Relaxed surfaces of NbN (P-62m)

Miller indices refer to the conventional cell with roughly a = 5.2 Å, c = 2.9 Å. A slab's termination, or an adsorbate's site, needn't be the most stable one. Unless it was free, the lattice is the bulk crystal's, which may come from another functional.

A (10-11) slab (12 N and 12 Nb atoms), relaxed in RPBE:
24
Lattice="5.2646 0 0 2.6323 5.4192 0 0 0 24.0963" pbc="T T F"
N 4.3 3.195 7.507
Nb 5.205 4.87 8.061
N 2.009 1.569 8.337
Nb 5.266 1.658 8.363
Nb 2.637 3.583 8.745
N 4.253 0.117 9.302
N 4.245 4.65 9.882
Nb 2.631 1.098 10.403
N 2.063 3.167 10.819
Nb 5.281 3.155 10.811
Nb 2.624 5.235 11.214
N 4.235 1.671 11.777
N 1.603 0.827 12.319
Nb 2.624 2.682 12.883
N 7.328 4.75 13.277
Nb 5.281 4.762 13.285
Nb 5.264 1.399 13.693
N 4.245 3.267 14.214
N 1.621 2.38 14.794
Nb 2.637 4.334 15.351
Nb 2.633 0.84 15.733
N 4.641 0.929 15.76
Nb 5.205 3.047 16.036
N 4.3 4.722 16.59

A (10-11) slab with H added as an adsorbate (1 H, 24 N and 24 Nb atoms), relaxed in RPBE with the first 24 atoms held:
49
Lattice="2.6323 5.4192 0 -7.8969 5.4192 0 0 0 24.0963" pbc="T T F"
N -0.965 3.195 6.257
N -3.597 8.614 6.257
Nb -5.324 4.87 6.811
Nb -0.06 4.87 6.811
Nb 0.001 1.658 7.113
N -5.888 6.988 7.087
N -0.624 6.988 7.087
Nb -2.631 7.077 7.113
Nb -2.628 3.583 7.495
Nb -5.26 9.002 7.495
N -3.644 5.537 8.052
N 1.621 5.537 8.052
N -6.285 4.65 8.632
N -1.02 4.65 8.632
Nb -5.266 6.518 9.153
Nb -0.001 6.518 9.153
N -3.201 3.167 9.569
Nb 0.017 3.155 9.561
N -5.834 8.586 9.569
Nb -2.616 8.574 9.561
Nb -2.64 5.235 9.964
Nb -5.273 10.654 9.964
N -1.029 1.671 10.527
N -3.662 7.09 10.527
N -6.295 6.246 11.068
N -1.029 6.246 11.072
Nb -2.643 2.681 11.636
Nb -5.273 8.101 11.63
N -3.203 4.746 12.035
N 2.067 4.75 12.023
Nb -5.248 4.767 12.034
Nb 0.018 4.763 12.031
Nb -0.005 1.395 12.441
Nb -2.633 6.814 12.452
N -1.023 3.265 12.967
N -3.646 8.687 12.967
N -6.282 7.802 13.53
N -1.004 7.785 13.564
Nb -2.617 4.308 14.103
Nb -5.245 9.744 14.096
N -0.617 0.928 14.505
Nb 0.015 6.232 14.473
Nb -5.271 6.278 14.475
N -3.256 6.361 14.501
Nb -0.037 3.039 14.784
Nb -2.691 8.447 14.796
N -0.952 4.706 15.341
N -6.241 4.751 15.319
H -3.78 3.874 15.63

A (10-11) slab with H added as an adsorbate (1 H, 24 N and 24 Nb atoms), relaxed in RPBE with the first 24 atoms held:
49
Lattice="2.6323 5.4192 0 -7.8969 5.4192 0 0 0 24.0963" pbc="T T F"
N -0.965 3.195 6.257
N -3.597 8.614 6.257
Nb -5.324 4.87 6.811
Nb -0.06 4.87 6.811
Nb 0.001 1.658 7.113
N -5.888 6.988 7.087
N -0.624 6.988 7.087
Nb -2.631 7.077 7.113
Nb -2.628 3.583 7.495
Nb -5.26 9.002 7.495
N -3.644 5.537 8.052
N 1.621 5.537 8.052
N -6.285 4.65 8.632
N -1.02 4.65 8.632
Nb -5.266 6.518 9.153
Nb -0.001 6.518 9.153
N -3.201 3.167 9.569
Nb 0.017 3.155 9.561
N -5.834 8.586 9.569
Nb -2.616 8.574 9.561
Nb -2.64 5.235 9.964
Nb -5.273 10.654 9.964
N -1.029 1.671 10.527
N -3.662 7.09 10.527
N -6.293 6.246 11.068
N -1.029 6.243 11.071
Nb -2.636 2.681 11.627
Nb -5.276 8.1 11.633
N -3.202 4.746 12.04
N 2.066 4.749 12.026
Nb -5.251 4.762 12.038
Nb 0.016 4.758 12.026
Nb 0.005 1.401 12.438
Nb -2.64 6.81 12.444
N -1.017 3.277 12.956
N -3.66 8.68 12.962
N -1.034 7.806 13.514
N -6.285 7.81 13.556
Nb -2.629 4.315 14.116
Nb -5.268 9.745 14.1
N -0.584 0.921 14.495
Nb -5.274 6.253 14.487
N -3.268 6.336 14.506
Nb 0.028 6.309 14.507
Nb -0.083 3.048 14.787
Nb -2.704 8.459 14.775
N -6.237 4.709 15.341
N -0.937 4.798 15.312
H -2.158 2.675 15.396

A (10-11) slab with N added as an adsorbate (25 N and 24 Nb atoms), relaxed in RPBE with the first 24 atoms held:
49
Lattice="2.6323 5.4192 0 -7.8969 5.4192 0 0 0 24.0963" pbc="T T F"
N -0.965 3.195 6.257
N -3.597 8.614 6.257
Nb -5.324 4.87 6.811
Nb -0.06 4.87 6.811
Nb 0.001 1.658 7.113
N -5.888 6.988 7.087
N -0.624 6.988 7.087
Nb -2.631 7.077 7.113
Nb -2.628 3.583 7.495
Nb -5.26 9.002 7.495
N -3.644 5.537 8.052
N 1.621 5.537 8.052
N -6.285 4.65 8.632
N -1.02 4.65 8.632
Nb -5.266 6.518 9.153
Nb -0.001 6.518 9.153
N -3.201 3.167 9.569
Nb 0.017 3.155 9.561
N -5.834 8.586 9.569
Nb -2.616 8.574 9.561
Nb -2.64 5.235 9.964
Nb -5.273 10.654 9.964
N -1.029 1.671 10.527
N -3.662 7.09 10.527
N -6.294 6.237 11.076
N -1.028 6.239 11.064
Nb -2.635 2.683 11.606
Nb -5.275 8.097 11.645
Nb -5.266 4.744 12.038
N -3.212 4.747 12.023
Nb 0.017 4.758 12.023
N 2.063 4.757 12.046
Nb -2.649 6.819 12.43
Nb -0.006 1.406 12.469
N -1.011 3.288 12.966
N -3.672 8.659 12.973
N -1.02 7.805 13.419
N -6.261 7.804 13.576
Nb -2.589 4.312 14.1
Nb -5.231 9.763 14.105
Nb -5.274 6.187 14.472
N -3.265 6.319 14.494
N -0.634 0.991 14.559
Nb -0.055 6.422 14.668
Nb -0.018 3.087 14.795
Nb -2.491 8.336 14.91
N -6.169 4.662 15.347
N -0.947 4.74 15.35
N -3.496 2.496 15.869

A (10-11) slab with N added as an adsorbate (25 N and 24 Nb atoms), relaxed in RPBE with the first 24 atoms held:
49
Lattice="2.6323 5.4192 0 -7.8969 5.4192 0 0 0 24.0963" pbc="T T F"
N -0.965 3.195 6.257
N -3.597 8.614 6.257
Nb -5.324 4.87 6.811
Nb -0.06 4.87 6.811
Nb 0.001 1.658 7.113
N -5.888 6.988 7.087
N -0.624 6.988 7.087
Nb -2.631 7.077 7.113
Nb -2.628 3.583 7.495
Nb -5.26 9.002 7.495
N -3.644 5.537 8.052
N 1.621 5.537 8.052
N -6.285 4.65 8.632
N -1.02 4.65 8.632
Nb -5.266 6.518 9.153
Nb -0.001 6.518 9.153
N -3.201 3.167 9.569
Nb 0.017 3.155 9.561
N -5.834 8.586 9.569
Nb -2.616 8.574 9.561
Nb -2.64 5.235 9.964
Nb -5.273 10.654 9.964
N -1.029 1.671 10.527
N -3.662 7.09 10.527
N -6.29 6.237 11.063
N -1.027 6.245 11.071
Nb -2.643 2.68 11.635
Nb -5.28 8.103 11.63
Nb -5.25 4.748 12.013
N -3.205 4.749 12.014
N 2.067 4.748 12.037
Nb 0.019 4.765 12.04
Nb -0.009 1.386 12.429
Nb -2.616 6.822 12.45
N -1.022 3.263 12.96
N -3.653 8.702 12.985
N -6.334 7.813 13.465
N -1.025 7.819 13.587
Nb -2.589 4.298 14.078
Nb -5.225 9.765 14.179
N -0.623 0.929 14.523
N -3.153 6.274 14.465
Nb 0 6.275 14.485
Nb -5.186 6.376 14.532
Nb -0.035 3.041 14.769
Nb -2.874 8.413 14.862
N -0.93 4.711 15.345
N -6.137 4.9 15.345
N -4.836 8.132 15.54
